Relaxed structures: TlCdF2Cl

In TlCdF2Cl, a fraction x of the Tl atoms was replaced by In. Every composition used one cell of 10 atoms with 2 of these sites, and the atoms and the lattice relaxed.

TlCdF2Cl (P4mm), relaxed in rVV10 (our DFT code):
{"group": "P4mm", "cell": {"a": 4.454, "c": 5.458}, "sites": [["Cd", "1a", 0, 0, 0.6441], ["Cl", "1a", 0, 0, 0.1769], ["F", "2c", 0, 0.5, 0.7102], ["Tl", "1b", 0.5, 0.5, 0.0374]]}

TlCdF2Cl (P4mm), relaxed in LDA (GPAW):
{"group": "P4mm", "cell": {"a": 4.323, "c": 5.243}, "sites": [["Cd", "1a", 0, 0, 0.6453], ["Cl", "1a", 0, 0, 0.1736], ["F", "2c", 0, 0.5, 0.7131], ["Tl", "1b", 0.5, 0.5, 0.0338]]}

TlCdF2Cl (P4mm), relaxed in r2SCAN+rVV10 (VASP):
{"group": "P4mm", "cell": {"a": 4.427, "c": 5.307}, "sites": [["Cd", "1b", 0.5, 0.5, 0.6519], ["Cl", "1b", 0.5, 0.5, 0.1746], ["F", "2c", 0, 0.5, 0.7077], ["Tl", "1a", 0, 0, 0.0369]]}

TlInCd2F4Cl2 (I4mm), relaxed in LDA (GPAW):
{"group": "I4mm", "cell": {"a": 6.101, "c": 10.526}, "sites": [["Cd", "4b", 0, 0.5, 0.1763], ["Cl", "4b", 0, 0.5, 0.4101], ["F", "8c", 0.2455, 0.2455, 0.1382], ["In", "2a", 0, 0, 0.9898], ["Tl", "2a", 0, 0, 0.4781]]}

TlInCd2F4Cl2 (I4mm), relaxed in r2SCAN+rVV10 (VASP):
{"group": "I4mm", "cell": {"a": 6.256, "c": 10.624}, "sites": [["Cd", "4b", 0, 0.5, 0.3246], ["Cl", "4b", 0, 0.5, 0.0874], ["F", "8c", 0.2442, 0.2442, 0.8565], ["In", "2a", 0, 0, 0.0071], ["Tl", "2a", 0, 0, 0.5217]]}

InCdF2Cl (P4mm), relaxed in rVV10 (our DFT code):
{"group": "P4mm", "cell": {"a": 4.257, "c": 6.259}, "sites": [["Cd", "1b", 0.5, 0.5, 0.6077], ["Cl", "1b", 0.5, 0.5, 0.2134], ["F", "2c", 0, 0.5, 0.7294], ["In", "1a", 0, 0, 0.9988]]}

InCdF2Cl (P4mm), relaxed in LDA (GPAW):
{"group": "P4mm", "cell": {"a": 4.109, "c": 6.075}, "sites": [["Cd", "1b", 0.5, 0.5, 0.6055], ["Cl", "1b", 0.5, 0.5, 0.2116], ["F", "2c", 0, 0.5, 0.7318], ["In", "1a", 0, 0, 0.9981]]}
